Relaxed surfaces of La2Th3 (R-3m)

Miller indices refer to the conventional cell with roughly a = 3.6 Å, c = 44.6 Å. A slab's termination, or an adsorbate's site, needn't be the most stable one. Unless it was free, the lattice is the bulk crystal's, which may come from another functional.

A (0001) slab (La2Th3), relaxed in r2SCAN+rVV10:
5
Lattice="3.5675 0 0 -1.7838 3.0896 0 0 0 27.1856" pbc="T T F"
La 0 0 7.873
Th 1.784 1.03 10.734
Th 0 2.06 13.593
Th 0 0 16.452
La 1.784 1.03 19.313
